Relaxed structures: R-3m CdCl2(0001) on R-3m Sb2Te2Se(0001)

9 cells of CdCl2(0001) on 7 of Sb2Te2Se(0001), with [2-1-10] along [41-50]; the film is strained by −3.6% and −3.6% in the plane and +3.8% along its normal. The learned potential PET-MAD placed the film on the substrate, for up to three pairs of terminations. DFT then relaxed up to 6 Å on each side of the interface, with the rest of the substrate held and the rest of the film rigid, and the same atoms of each slab alone.

The interface (36 Cd, 72 Cl, 42 Sb, 21 Se and 42 Te atoms), relaxed in r2SCAN+rVV10:
213
Lattice="-2.0995 10.9095 0 -8.3982 -7.273 0 0 0 67.2" pbc="T T F"
Te -6.294 -3.638 7.697
Te -8.393 -0.001 7.697
Te -4.194 -0.001 7.697
Te -10.493 3.635 7.697
Te -6.294 3.635 7.697
Te -2.095 3.635 7.697
Te -4.194 7.272 7.697
Sb -8.395 -2.423 9.42
Sb -4.195 -2.423 9.42
Sb -6.295 1.214 9.42
Sb -2.096 1.213 9.42
Sb -8.395 4.85 9.42
Sb -4.195 4.85 9.42
Sb -2.096 8.486 9.42
Se -8.392 -4.846 11.217
Se -6.293 -1.21 11.217
Se -2.094 -1.21 11.217
Se -8.392 2.427 11.217
Se -4.193 2.427 11.217
Se -6.293 6.063 11.217
Se -2.094 6.063 11.217
Sb -6.299 -3.637 13.01
Sb -8.398 0 13.01
Sb -4.199 0 13.01
Sb 0 0 13.01
Sb -6.299 3.636 13.01
Sb -2.1 3.636 13.01
Sb -4.199 7.273 13.01
Te -8.398 -2.424 14.745
Te -4.199 -2.424 14.745
Te -6.299 1.212 14.745
Te -2.099 1.212 14.745
Te -8.398 4.849 14.745
Te -4.199 4.849 14.745
Te -2.099 8.485 14.745
Te -8.398 -4.849 17.854
Te -6.299 -1.212 17.854
Te -2.1 -1.212 17.854
Te -8.398 2.424 17.854
Te -4.199 2.424 17.854
Te -6.299 6.061 17.854
Te -2.099 6.061 17.854
Sb -6.299 -3.637 19.588
Sb -8.398 0 19.588
Sb -4.199 0 19.588
Sb 0 0 19.588
Sb -6.299 3.636 19.588
Sb -2.1 3.636 19.588
Sb -4.199 7.273 19.588
Se -8.398 -2.424 21.369
Se -4.199 -2.424 21.369
Se -6.299 1.212 21.369
Se -2.099 1.212 21.369
Se -8.398 4.849 21.369
Se -4.199 4.849 21.369
Se -2.099 8.485 21.369
Sb -8.398 -4.849 23.151
Sb -6.299 -1.212 23.151
Sb -2.1 -1.212 23.151
Sb -8.398 2.424 23.151
Sb -4.199 2.424 23.151
Sb -6.299 6.061 23.151
Sb -2.099 6.061 23.151
Te -6.299 -3.637 24.885
Te -8.398 0 24.885
Te -4.199 0 24.885
Te 0 0 24.885
Te -6.299 3.636 24.885
Te -2.1 3.636 24.885
Te -4.199 7.273 24.885
Te -8.398 -2.424 27.994
Te -4.199 -2.424 27.994
Te -6.299 1.212 27.994
Te -2.099 1.212 27.994
Te -8.398 4.849 27.994
Te -4.199 4.849 27.994
Te -2.099 8.485 27.994
Sb -8.398 -4.849 29.729
Sb -6.299 -1.212 29.729
Sb -2.1 -1.212 29.729
Sb -8.398 2.424 29.729
Sb -4.199 2.424 29.729
Sb -6.299 6.061 29.729
Sb -2.099 6.061 29.729
Se -6.296 -3.64 31.514
Se -8.395 -0.004 31.514
Se -4.196 0.004 31.515
Se -0.002 0 31.518
Se -6.302 3.635 31.51
Se -2.096 3.636 31.515
Se -4.197 7.272 31.489
Sb -8.402 -2.429 33.298
Sb -4.197 -2.424 33.291
Sb -6.303 1.215 33.282
Sb -2.1 1.217 33.303
Sb -8.406 4.853 33.302
Sb -4.204 4.854 33.292
Sb -2.107 8.484 33.291
Te -8.395 -4.853 35.033
Te -6.276 -1.22 35.001
Te -2.095 -1.215 35.023
Te -8.416 2.406 35.007
Te -4.206 2.445 35.008
Te -2.102 6.049 35.02
Te -6.297 6.062 35.023
Cl -6.214 -4.545 38.436
Cl -0.62 0.28 38.431
Cl -1.337 3.946 38.435
Cl -4.804 5.127 38.441
Cl -3.455 -2.143 38.451
Cl -6.944 -0.884 38.533
Cl -4.146 1.464 38.513
Cl -7.574 2.711 38.521
Cl -2.015 7.599 38.456
Cd -8.325 -4.957 39.908
Cd -4.124 7.163 39.93
Cd -5.537 -2.536 39.98
Cd -9.045 -1.318 39.983
Cd -2.713 -0.132 39.964
Cd -9.711 2.328 39.972
Cd -3.42 3.514 39.957
Cd -6.909 4.755 39.964
Cd -6.219 1.1 40.085
Cl -7.64 -2.957 41.464
Cl -4.8 -0.543 41.513
Cl -8.355 0.7 41.517
Cl -2.006 1.906 41.452
Cl -5.503 3.154 41.506
Cl -9.026 4.357 41.456
Cl -2.74 5.549 41.465
Cl -6.212 6.761 41.466
Cl -3.423 9.172 41.464
Cl -8.318 -4.96 44.48
Cl -5.519 -2.535 44.48
Cl -9.018 -1.323 44.48
Cl -2.719 -0.111 44.48
Cl -6.219 1.101 44.48
Cl -9.718 2.313 44.48
Cl -3.419 3.526 44.48
Cl -6.919 4.738 44.48
Cl -4.119 7.162 44.48
Cd -7.618 -2.94 45.991
Cd -4.818 -0.516 45.991
Cd -8.318 0.696 45.991
Cd -2.019 1.908 45.991
Cd -5.518 3.12 45.991
Cd -9.017 4.333 45.991
Cd -2.719 5.545 45.991
Cd -6.218 6.757 45.991
Cd -3.419 9.181 45.991
Cl -6.218 -4.557 47.501
Cl -3.418 -2.132 47.501
Cl -6.918 -0.92 47.501
Cl -0.619 0.292 47.501
Cl -4.118 1.504 47.501
Cl -7.617 2.716 47.501
Cl -1.319 3.929 47.501
Cl -4.818 5.141 47.501
Cl -2.019 7.565 47.501
Cl -7.618 -2.939 50.492
Cl -4.819 -0.515 50.492
Cl -8.318 0.697 50.492
Cl -2.02 1.909 50.492
Cl -5.519 3.122 50.492
Cl -9.018 4.334 50.492
Cl -2.719 5.546 50.492
Cl -6.219 6.758 50.492
Cl -3.419 9.182 50.492
Cd -6.218 -4.557 52.003
Cd -3.419 -2.132 52.003
Cd -6.918 -0.92 52.003
Cd -0.619 0.292 52.003
Cd -4.118 1.504 52.003
Cd -7.618 2.716 52.003
Cd -1.319 3.929 52.003
Cd -4.818 5.141 52.003
Cd -2.019 7.565 52.003
Cl -8.317 -4.961 53.513
Cl -5.518 -2.536 53.513
Cl -9.017 -1.324 53.513
Cl -2.719 -0.112 53.513
Cl -6.218 1.1 53.513
Cl -9.717 2.312 53.513
Cl -3.418 3.525 53.513
Cl -6.918 4.737 53.513
Cl -4.118 7.161 53.513
Cl -6.219 -4.557 56.511
Cl -3.42 -2.133 56.511
Cl -6.919 -0.921 56.511
Cl -0.62 0.291 56.511
Cl -4.12 1.503 56.511
Cl -7.619 2.716 56.511
Cl -1.32 3.928 56.511
Cl -4.819 5.14 56.511
Cl -2.02 7.564 56.511
Cd -8.317 -4.963 58.018
Cd -5.518 -2.539 58.018
Cd -9.017 -1.327 58.018
Cd -2.718 -0.115 58.018
Cd -6.218 1.097 58.018
Cd -9.717 2.31 58.018
Cd -3.418 3.522 58.018
Cd -6.917 4.734 58.018
Cd -4.118 7.158 58.018
Cl -7.616 -2.945 59.53
Cl -4.817 -0.52 59.53
Cl -8.316 0.692 59.53
Cl -2.017 1.904 59.53
Cl -5.517 3.116 59.53
Cl -9.016 4.328 59.53
Cl -2.717 5.541 59.53
Cl -6.216 6.753 59.53
Cl -3.417 9.177 59.53

The strained slab of R-3m CdCl2(0001) alone (36 Cd and 72 Cl atoms), relaxed in r2SCAN+rVV10:
108
Lattice="-2.0995 10.9095 0 -8.3982 -7.273 0 0 0 34.56" pbc="T T F"
Cl -6.214 -4.56 6.739
Cl -3.414 -2.138 6.74
Cl -6.913 -0.923 6.738
Cl -0.615 0.287 6.741
Cl -4.117 1.499 6.74
Cl -7.616 2.711 6.74
Cl -1.317 3.923 6.741
Cl -4.816 5.137 6.739
Cl -2.017 7.561 6.739
Cd -8.314 -4.962 8.254
Cd -5.513 -2.538 8.252
Cd -9.013 -1.327 8.251
Cd -2.715 -0.115 8.252
Cd -6.214 1.098 8.252
Cd -9.714 2.309 8.255
Cd -3.416 3.522 8.254
Cd -6.913 4.734 8.252
Cd -4.114 7.159 8.254
Cl -7.612 -2.941 9.759
Cl -4.816 -0.516 9.759
Cl -8.313 0.694 9.759
Cl -2.016 1.908 9.758
Cl -5.515 3.12 9.759
Cl -9.012 4.331 9.758
Cl -2.713 5.544 9.758
Cl -6.213 6.757 9.759
Cl -3.415 9.18 9.761
Cl -8.312 -4.963 12.771
Cl -5.512 -2.538 12.771
Cl -9.011 -1.326 12.771
Cl -2.713 -0.114 12.771
Cl -6.212 1.098 12.771
Cl -9.711 2.31 12.771
Cl -3.413 3.523 12.771
Cl -6.912 4.735 12.771
Cl -4.112 7.159 12.771
Cd -7.611 -2.943 14.283
Cd -4.812 -0.519 14.283
Cd -8.311 0.693 14.283
Cd -2.012 1.905 14.283
Cd -5.511 3.117 14.283
Cd -9.011 4.33 14.283
Cd -2.712 5.542 14.283
Cd -6.211 6.754 14.283
Cd -3.412 9.178 14.283
Cl -6.211 -4.56 15.793
Cl -3.412 -2.135 15.793
Cl -6.911 -0.923 15.793
Cl -0.612 0.289 15.793
Cl -4.112 1.501 15.793
Cl -7.611 2.713 15.793
Cl -1.312 3.926 15.793
Cl -4.811 5.138 15.793
Cl -2.012 7.562 15.793
Cl -7.612 -2.942 18.784
Cl -4.812 -0.518 18.784
Cl -8.312 0.694 18.784
Cl -2.013 1.906 18.784
Cl -5.512 3.119 18.784
Cl -9.011 4.331 18.784
Cl -2.713 5.543 18.784
Cl -6.212 6.755 18.784
Cl -3.413 9.179 18.784
Cd -6.211 -4.56 20.295
Cd -3.412 -2.135 20.295
Cd -6.911 -0.923 20.295
Cd -0.613 0.289 20.295
Cd -4.112 1.501 20.295
Cd -7.611 2.713 20.295
Cd -1.312 3.926 20.295
Cd -4.812 5.138 20.295
Cd -2.012 7.562 20.295
Cl -8.311 -4.964 21.805
Cl -5.511 -2.539 21.805
Cl -9.011 -1.327 21.805
Cl -2.712 -0.115 21.805
Cl -6.211 1.097 21.805
Cl -9.71 2.309 21.805
Cl -3.412 3.522 21.805
Cl -6.911 4.734 21.805
Cl -4.112 7.158 21.805
Cl -6.213 -4.56 24.803
Cl -3.413 -2.136 24.803
Cl -6.912 -0.924 24.803
Cl -0.614 0.288 24.803
Cl -4.113 1.5 24.803
Cl -7.612 2.713 24.803
Cl -1.314 3.925 24.803
Cl -4.813 5.137 24.803
Cl -2.014 7.561 24.803
Cd -8.31 -4.967 26.31
Cd -5.511 -2.542 26.31
Cd -9.01 -1.33 26.31
Cd -2.712 -0.118 26.31
Cd -6.211 1.094 26.31
Cd -9.71 2.307 26.31
Cd -3.412 3.519 26.31
Cd -6.911 4.731 26.31
Cd -4.111 7.155 26.31
Cl -7.609 -2.948 27.822
Cl -4.81 -0.523 27.822
Cl -8.309 0.689 27.822
Cl -2.011 1.901 27.822
Cl -5.51 3.113 27.822
Cl -9.009 4.325 27.822
Cl -2.711 5.538 27.822
Cl -6.21 6.75 27.822
Cl -3.41 9.174 27.822
